Relaxed structures: P-3m1 Ta2C(01-11) on P63/mmc Cr2AlC(0001)

5 cells of Ta2C(01-11) on 13 of Cr2AlC(0001), with [1-101] along [5-4-10]; the film is strained by +2.4% and +0.6% in the plane and −0.9% along its normal. The learned potential PET-MAD placed the film on the substrate, for up to three pairs of terminations. DFT then relaxed up to 6 Å on each side of the interface, with the rest of the substrate held and the rest of the film rigid, and the same atoms of each slab alone.

The interface (26 Al, 51 C, 52 Cr and 50 Ta atoms), relaxed in r2SCAN+rVV10:
179
Lattice="-1.4121 7.3376 0 -11.2969 -4.8917 0 0 0 35.84" pbc="T T F"
Al -11.302 -3.255 6.782
Al -8.478 -3.255 6.782
Al -9.89 -0.809 6.782
Al -7.065 -0.809 6.782
Al -4.241 -0.809 6.782
Al -11.302 1.637 6.782
Al -8.477 1.637 6.782
Al -5.653 1.637 6.782
Al -2.829 1.637 6.782
Al -7.065 4.082 6.782
Al -4.241 4.082 6.782
Al -1.417 4.082 6.782
Al -2.829 6.528 6.782
Cr -9.885 -4.074 8.958
Cr -11.297 -1.628 8.958
Cr -8.473 -1.628 8.958
Cr -5.649 -1.628 8.958
Cr -9.885 0.818 8.958
Cr -7.061 0.818 8.958
Cr -4.237 0.818 8.958
Cr -1.412 0.818 8.958
Cr -8.473 3.264 8.958
Cr -5.649 3.264 8.958
Cr -2.824 3.264 8.958
Cr -4.237 5.71 8.958
Cr -1.412 5.71 8.958
C -9.885 -2.442 10.016
C -7.061 -2.442 10.016
C -11.297 0.004 10.016
C -8.473 0.004 10.016
C -5.649 0.004 10.016
C -2.824 0.004 10.016
C 0 0.004 10.016
C -9.885 2.45 10.016
C -7.061 2.45 10.016
C -4.236 2.45 10.016
C -1.412 2.45 10.016
C -5.649 4.895 10.016
C -2.824 4.895 10.016
Cr -11.296 -3.259 11.097
Cr -8.472 -3.259 11.097
Cr -9.884 -0.813 11.097
Cr -7.06 -0.813 11.097
Cr -4.235 -0.813 11.097
Cr -11.296 1.633 11.097
Cr -8.472 1.633 11.097
Cr -5.647 1.633 11.097
Cr -2.823 1.633 11.097
Cr -7.06 4.079 11.097
Cr -4.235 4.079 11.097
Cr -1.411 4.079 11.097
Cr -2.823 6.525 11.097
Al -9.859 -4.083 13.166
Al -11.287 -1.65 13.156
Al -8.453 -1.634 13.18
Al -5.656 -1.616 13.196
Al -9.866 0.813 13.171
Al -7.065 0.829 13.189
Al -4.259 0.823 13.182
Al -1.425 0.808 13.158
Al -8.464 3.277 13.189
Al -5.676 3.282 13.193
Al -2.852 3.259 13.165
Al -4.264 5.714 13.173
Al -1.411 5.703 13.159
Cr -11.287 -3.322 15.216
Cr -9.867 -0.822 15.232
Cr -11.273 1.587 15.222
Cr -2.841 1.623 15.244
Cr -1.402 4.03 15.185
Cr -2.838 6.483 15.224
Cr -8.447 -3.261 15.287
Cr -7.056 -0.781 15.306
Cr -4.254 -0.778 15.312
Cr -8.463 1.677 15.29
Cr -5.673 1.68 15.293
Cr -7.076 4.145 15.342
Cr -4.264 4.097 15.265
C -9.927 -2.499 16.291
C -11.267 -0.051 16.262
C -8.503 0.024 16.339
C -2.812 0.003 16.324
C -1.388 2.396 16.254
C -9.863 2.46 16.341
C -4.236 2.487 16.33
C -2.809 4.859 16.286
C -1.439 7.261 16.271
C -7.064 -2.365 16.417
C -5.655 0.084 16.388
C -7.084 2.523 16.403
C -5.65 4.956 16.404
Cr -9.922 -4.209 17.329
Cr -11.307 -1.687 17.349
Cr -2.759 3.241 17.349
Cr -1.375 5.581 17.317
Cr -8.585 -1.617 17.361
Cr -9.899 0.847 17.434
Cr -1.395 0.77 17.374
Cr -7.13 0.894 17.42
Cr -4.197 0.915 17.411
Cr -5.639 3.324 17.432
Cr -4.176 5.717 17.419
Cr -5.633 -1.47 17.512
Cr -8.489 3.398 17.531
C -10.918 1.833 19.329
C -1.628 4.282 19.311
C -3.591 1.755 19.44
Ta -9.635 -3.265 19.534
C -7.473 -3.177 19.549
Ta -3.808 3.993 19.535
Ta -1.853 6.509 19.534
Ta -7.674 -0.888 19.556
C -5.538 -0.762 19.564
Ta -5.747 1.509 19.558
Ta -10.753 -0.386 19.683
Ta -3.4 -0.41 19.727
Ta -1.417 2.092 19.715
Ta -8.745 1.977 19.77
Ta -6.773 4.41 19.777
Ta -11.073 1.89 21.725
Ta -3.722 1.898 21.722
Ta -1.755 4.348 21.711
Ta -7.67 -3.016 21.772
Ta -5.692 -0.565 21.771
C -10.885 -0.288 21.902
C -3.526 -0.298 21.918
C -8.9 2.138 21.931
C -1.556 2.162 21.909
C -6.913 4.576 21.938
Ta -10.668 -2.475 22.077
Ta -8.698 -0.068 22.081
Ta -1.343 -0.03 22.086
Ta -6.707 2.371 22.103
Ta -4.724 4.837 22.095
Ta -11.048 -0.169 24.086
Ta -3.705 -0.169 24.086
Ta -9.071 2.277 24.086
Ta -1.728 2.277 24.086
Ta -7.094 4.723 24.086
C -10.839 -2.356 24.257
C -8.862 0.09 24.257
C -1.519 0.09 24.257
C -6.885 2.535 24.257
C -4.908 4.981 24.257
Ta -10.631 -4.543 24.43
Ta -8.654 -2.097 24.43
Ta -6.677 0.349 24.43
Ta -4.7 2.795 24.43
Ta -2.723 5.241 24.43
Ta -11.015 -2.218 26.437
Ta -9.039 0.228 26.437
Ta -1.696 0.228 26.437
Ta -7.062 2.674 26.437
Ta -5.085 5.12 26.437
C -10.804 -4.409 26.609
C -8.827 -1.964 26.609
C -6.85 0.482 26.609
C -4.873 2.928 26.609
C -2.896 5.374 26.609
Ta -6.646 -1.704 26.708
Ta -12.012 0.742 26.708
Ta -4.669 0.742 26.708
Ta -10.035 3.188 26.708
Ta -2.692 3.188 26.708
Ta -10.873 -4.343 28.716
Ta -8.896 -1.897 28.716
Ta -6.92 0.549 28.716
Ta -4.942 2.995 28.716
Ta -2.966 5.441 28.716
C -6.749 -1.61 29.009
Ta -11.967 -1.304 28.956
Ta -4.624 -1.304 28.956
C -12.115 0.836 29.009
C -4.772 0.836 29.009
Ta -9.99 1.142 28.956
Ta -2.647 1.142 28.956
C -10.138 3.281 29.009
C -2.795 3.281 29.009
Ta -8.013 3.587 28.956

The strained slab of P-3m1 Ta2C(01-11) alone (25 C and 50 Ta atoms), relaxed in r2SCAN+rVV10:
75
Lattice="-1.4121 7.3376 0 -11.2969 -4.8917 0 0 0 23.04" pbc="T T F"
C -7.59 -3.135 6.719
C -5.613 -0.689 6.719
C -10.979 1.757 6.719
C -3.636 1.757 6.719
C -1.66 4.203 6.719
Ta -9.74 -3.416 6.809
Ta -7.763 -0.97 6.809
Ta -5.786 1.476 6.809
Ta -3.809 3.921 6.809
Ta -1.832 6.367 6.809
Ta -10.814 -0.394 7.048
Ta -3.471 -0.394 7.048
Ta -8.837 2.052 7.048
Ta -1.494 2.052 7.048
Ta -6.86 4.498 7.048
Ta -7.729 -2.999 9.039
Ta -5.752 -0.553 9.039
Ta -11.118 1.893 9.039
Ta -3.775 1.893 9.039
Ta -1.798 4.339 9.039
C -10.908 -0.303 9.181
C -3.565 -0.303 9.181
C -8.931 2.143 9.181
C -1.588 2.143 9.181
C -6.954 4.589 9.181
Ta -10.682 -2.502 9.354
Ta -8.705 -0.056 9.354
Ta -1.362 -0.056 9.354
Ta -6.728 2.389 9.354
Ta -4.751 4.835 9.354
Ta -11.076 -0.169 11.349
Ta -3.733 -0.169 11.349
Ta -9.1 2.277 11.349
Ta -1.757 2.277 11.349
Ta -7.123 4.723 11.349
C -10.867 -2.357 11.521
C -8.89 0.089 11.521
C -1.547 0.089 11.521
C -6.913 2.535 11.521
C -4.936 4.981 11.521
Ta -10.659 -4.543 11.694
Ta -8.682 -2.097 11.694
Ta -6.705 0.349 11.694
Ta -4.728 2.794 11.694
Ta -2.751 5.24 11.694
Ta -11.044 -2.218 13.701
Ta -9.067 0.228 13.701
Ta -1.724 0.228 13.701
Ta -7.09 2.674 13.701
Ta -5.113 5.119 13.701
C -10.832 -4.41 13.873
C -8.855 -1.964 13.873
C -6.878 0.482 13.873
C -4.902 2.928 13.873
C -2.925 5.374 13.873
Ta -6.675 -1.704 13.971
Ta -12.041 0.741 13.971
Ta -4.698 0.741 13.971
Ta -10.064 3.187 13.971
Ta -2.721 3.187 13.971
Ta -10.902 -4.343 15.979
Ta -8.925 -1.897 15.979
Ta -6.948 0.549 15.979
Ta -4.971 2.994 15.979
Ta -2.994 5.44 15.979
Ta -4.653 -1.305 16.22
Ta -10.019 1.141 16.22
Ta -2.676 1.141 16.22
Ta -8.042 3.587 16.22
Ta -0.699 3.587 16.22
C -6.778 -1.611 16.273
C -12.144 0.835 16.273
C -4.801 0.835 16.273
C -10.167 3.281 16.273
C -2.824 3.281 16.273

The interface (26 Al, 51 C, 52 Cr and 50 Ta atoms), relaxed in r2SCAN+rVV10:
179
Lattice="-1.4121 7.3376 0 -11.2969 -4.8917 0 0 0 35.84" pbc="T T F"
Cr -11.295 -3.261 6.782
Cr -8.47 -3.261 6.782
Cr -9.883 -0.815 6.782
Cr -7.058 -0.815 6.782
Cr -4.234 -0.815 6.782
Cr -11.295 1.631 6.782
Cr -8.47 1.631 6.782
Cr -5.646 1.631 6.782
Cr -2.822 1.631 6.782
Cr -7.058 4.077 6.782
Cr -4.234 4.077 6.782
Cr -1.41 4.077 6.782
Cr -2.822 6.523 6.782
C -11.295 -4.89 7.793
C -9.883 -2.445 7.793
C -7.059 -2.445 7.793
C -11.295 0.001 7.793
C -8.471 0.001 7.793
C -5.647 0.001 7.793
C -2.823 0.001 7.793
C -9.883 2.447 7.793
C -7.059 2.447 7.793
C -4.235 2.447 7.793
C -1.411 2.447 7.793
C -5.647 4.893 7.793
C -2.823 4.893 7.793
Cr -9.881 -4.075 8.887
Cr -11.293 -1.629 8.887
Cr -8.469 -1.629 8.887
Cr -5.645 -1.629 8.887
Cr -9.881 0.816 8.887
Cr -7.057 0.816 8.887
Cr -4.232 0.816 8.887
Cr -1.408 0.817 8.887
Cr -8.469 3.262 8.887
Cr -5.645 3.262 8.887
Cr -2.82 3.262 8.887
Cr -4.232 5.708 8.887
Cr -1.408 5.708 8.887
Al -11.297 -3.261 10.986
Al -8.473 -3.261 10.986
Al -9.885 -0.815 10.986
Al -7.061 -0.815 10.986
Al -4.236 -0.815 10.986
Al -11.297 1.631 10.986
Al -8.473 1.631 10.986
Al -5.649 1.631 10.986
Al -2.824 1.631 10.986
Al -7.061 4.076 10.986
Al -4.236 4.076 10.986
Al -1.412 4.076 10.986
Al -2.824 6.522 10.986
Cr -8.476 -1.64 13.031
Cr -5.625 -1.626 13.044
Cr -9.899 0.801 13.038
Cr -7.045 0.816 13.036
Cr -8.468 3.253 13.027
Cr -9.908 -4.089 13.053
Cr -11.317 -1.64 13.07
Cr -4.218 0.833 13.083
Cr -1.424 0.814 13.098
Cr -5.625 3.27 13.073
Cr -2.833 3.27 13.111
Cr -4.227 5.71 13.104
Cr -1.439 5.7 13.088
C -9.885 -2.454 14.114
C -7.055 -2.457 14.082
C -11.307 -0.013 14.132
C -8.464 -0.009 14.088
C -5.634 0.009 14.116
C -9.891 2.426 14.09
C -7.053 2.442 14.104
C -2.828 0.01 14.182
C -0.01 -0.003 14.16
C -1.424 2.445 14.177
C -4.232 2.458 14.186
C -5.647 4.898 14.154
C -2.834 4.893 14.206
Cr -8.463 -3.288 15.144
Cr -7.037 -0.831 15.142
Cr -8.475 1.619 15.136
Cr -11.291 -3.254 15.212
Cr -9.87 -0.822 15.16
Cr -4.247 -0.809 15.218
Cr -11.296 1.614 15.187
Cr -5.648 1.637 15.199
Cr -7.074 4.067 15.161
Cr -1.409 4.07 15.246
Cr -2.826 1.633 15.273
Cr -4.265 4.09 15.287
Cr -2.836 6.54 15.268
Al -8.38 -1.797 17.086
Al -7.22 0.66 17.111
Al -9.726 -4.182 17.184
Al -1.301 5.733 17.247
Al -11.139 -1.644 17.322
Al -5.688 -1.62 17.287
Al -9.867 0.743 17.287
Al -8.51 3.108 17.287
Al -5.911 3.249 17.255
Al -1.338 0.897 17.366
Al -4.3 1.005 17.406
Al -2.747 3.425 17.373
Al -4.369 5.845 17.359
Ta -10.694 -3.364 19.547
Ta -8.714 -0.879 19.515
Ta -6.649 1.522 19.533
Ta -4.658 3.93 19.543
C -6.537 -0.656 19.613
C -4.506 1.722 19.59
C -11.892 1.805 19.635
C -2.534 4.18 19.59
Ta -2.734 6.382 19.552
C -8.54 -3.045 19.65
Ta -7.765 4.479 19.726
Ta -4.354 -0.481 19.758
Ta -11.699 -0.357 19.784
Ta -2.368 2.002 19.786
Ta -9.745 2.114 19.756
Ta -8.621 -2.998 21.83
Ta -6.639 -0.582 21.811
Ta -4.655 1.843 21.807
Ta -12.009 1.886 21.837
Ta -2.683 4.305 21.817
C -6.432 -2.76 21.922
C -11.798 -0.307 21.942
C -4.451 -0.336 21.932
C -9.82 2.149 21.94
C -2.475 2.12 21.943
Ta -11.576 -2.502 22.118
Ta -9.597 -0.05 22.11
Ta -2.251 -0.075 22.113
Ta -7.627 2.383 22.107
Ta -5.644 4.811 22.102
Ta -6.593 -2.63 24.122
Ta -11.96 -0.184 24.122
Ta -4.617 -0.184 24.122
Ta -9.983 2.262 24.122
Ta -2.64 2.262 24.122
C -11.75 -2.372 24.293
C -9.773 0.074 24.293
C -2.43 0.074 24.293
C -7.796 2.52 24.293
C -5.819 4.966 24.293
Ta -9.565 -2.113 24.466
Ta -7.588 0.333 24.466
Ta -0.245 0.333 24.466
Ta -5.611 2.779 24.466
Ta -3.635 5.225 24.466
Ta -9.95 0.212 26.474
Ta -2.607 0.212 26.474
Ta -7.973 2.658 26.474
Ta -0.63 2.658 26.474
Ta -5.996 5.104 26.474
C -9.739 -1.979 26.645
C -7.762 0.467 26.645
C -0.418 0.467 26.645
C -5.785 2.913 26.645
C -3.808 5.358 26.645
Ta -7.558 -1.72 26.744
Ta -5.581 0.726 26.744
Ta -10.947 3.172 26.744
Ta -3.604 3.172 26.744
Ta -1.627 5.618 26.744
Ta -9.808 -1.913 28.752
Ta -7.831 0.533 28.752
Ta -0.488 0.533 28.752
Ta -5.854 2.979 28.752
Ta -3.877 5.425 28.752
C -9.638 -4.072 29.046
C -7.661 -1.626 29.046
Ta -5.536 -1.32 28.992
C -5.684 0.82 29.046
Ta -10.902 1.126 28.992
Ta -3.559 1.126 28.992
C -3.707 3.266 29.046
Ta -8.925 3.572 28.992
Ta -1.582 3.572 28.992
C -1.73 5.712 29.046
